Relaxed point defects in La8Ge5Se (I-4)

Each is one defect in a periodic cell, named by the atoms that it adds and removes. Nearby atoms may have rearranged, and its site needn't be the most stable one. Unless it was free, the lattice is the bulk crystal's, which may come from another functional.

One La vacancy (Ge20La31Se4), relaxed in r2SCAN:
55
Lattice="0 -9.3468 9.345 9.3468 0 9.345 0 9.3468 9.345" pbc="T T T"
Ge 1.187 2.309 5.91
La 1.711 -0.666 6.464
Se 4.677 -0.025 7.038
La 4.022 2.955 7.512
Ge 2.379 -3.478 8.194
La 0.611 2.889 8.798
La 0.604 -6.539 9.083
La 2.933 -0.62 9.936
La 6.402 0.609 9.93
Ge 5.85 -2.348 10.49
Ge 3.466 2.363 10.482
La 2.991 -4.021 11.126
La 6.362 4.036 11.138
La 2.98 5.338 11.124
La 8.865 -1.271 12.264
La 0.595 1.744 12.307
Ge 2.328 -1.166 12.861
Ge 6.91 1.18 12.874
Ge 2.463 8.027 12.895
La 3.727 -7.608 13.298
La 5.342 -1.737 13.41
La 3.996 1.758 13.394
La 5.386 7.608 13.43
Ge 4.645 -4.699 13.998
Ge 4.712 4.664 14.023
La 7.703 3.945 14.514
La 7.591 -5.277 14.621
La 1.716 -4.062 14.632
La 1.759 5.327 14.618
Ge 8.186 -2.284 15.143
Ge 8.174 6.975 15.16
Ge 1.129 2.341 15.264
La 1.694 -0.65 15.817
La 7.627 0.668 15.811
Se 4.664 -0.013 16.351
La 4.008 2.98 16.83
La 5.322 -2.977 16.909
La 5.357 6.336 16.883
Ge 7.006 -5.872 17.547
Ge 2.37 -3.489 17.529
Ge 7.005 3.487 17.489
La 8.744 -2.981 18.087
La 8.726 6.339 18.123
Ge 9.34 -0.035 18.722
La 2.924 -0.596 19.298
La 6.4 0.618 19.279
Ge 3.629 2.384 19.731
Ge 5.861 -2.359 19.833
La 6.353 4.023 20.454
Se 9.343 -4.611 20.966
Se 9.33 4.769 21.04
La 8.725 -1.678 21.581
Ge 6.951 1.219 22.217
La 7.647 0.633 25.168
Ge 9.316 -0.113 27.874

One Se vacancy (Ge20La32Se3), relaxed in r2SCAN:
55
Lattice="0 -9.3468 9.345 9.3468 0 9.345 0 9.3468 9.345" pbc="T T T"
La 0.652 1.691 2.847
Ge 2.329 -1.162 3.508
Ge 1.175 2.334 5.813
La 1.691 -0.638 6.447
Se 4.673 0 7.009
La 4.035 2.983 7.57
Ge 2.339 -3.499 8.204
La 0.664 -6.422 8.727
La 0.635 2.949 8.753
La 2.92 -0.642 9.923
La 6.427 0.642 9.923
Ge 3.464 -6.983 10.514
Ge 5.836 -2.345 10.51
Ge 3.511 2.345 10.51
La 2.982 -4.021 11.17
La 6.365 4.021 11.17
La 2.997 5.308 11.151
Se 0 4.673 11.681
La 8.712 -1.677 12.212
La 0.635 1.677 12.212
Ge 2.309 -1.21 12.848
Ge 7.037 1.21 12.848
La 4.031 -7.593 13.439
La 5.303 -1.72 13.443
La 4.044 1.72 13.443
La 5.316 7.593 13.439
Ge 4.685 -4.661 14.026
Ge 4.661 4.661 14.026
La 7.622 -5.309 14.61
La 1.748 -4.009 14.635
La 7.598 4.009 14.635
La 1.725 5.309 14.61
Ge 8.166 -2.311 15.16
Ge 1.181 2.311 15.16
La 1.688 -0.667 15.792
La 7.659 0.667 15.792
Se 4.673 0 16.354
La 5.34 -2.986 16.915
La 4.007 2.986 16.915
La 5.311 6.364 16.915
Ge 7.008 -5.848 17.549
Ge 2.362 -3.492 17.547
Ge 6.985 3.492 17.547
La 8.682 -2.925 18.072
La 8.712 6.398 18.098
Ge 0.013 -0.012 18.681
Ge 9.334 0.012 18.681
La 2.954 -0.63 19.264
La 6.393 0.63 19.264
Ge 5.883 -2.364 19.859
La 6.35 4.039 20.496
La 8.694 -1.691 21.537
Ge 7.018 1.162 22.198
Ge 8.172 -2.334 24.503
La 7.656 0.638 25.137
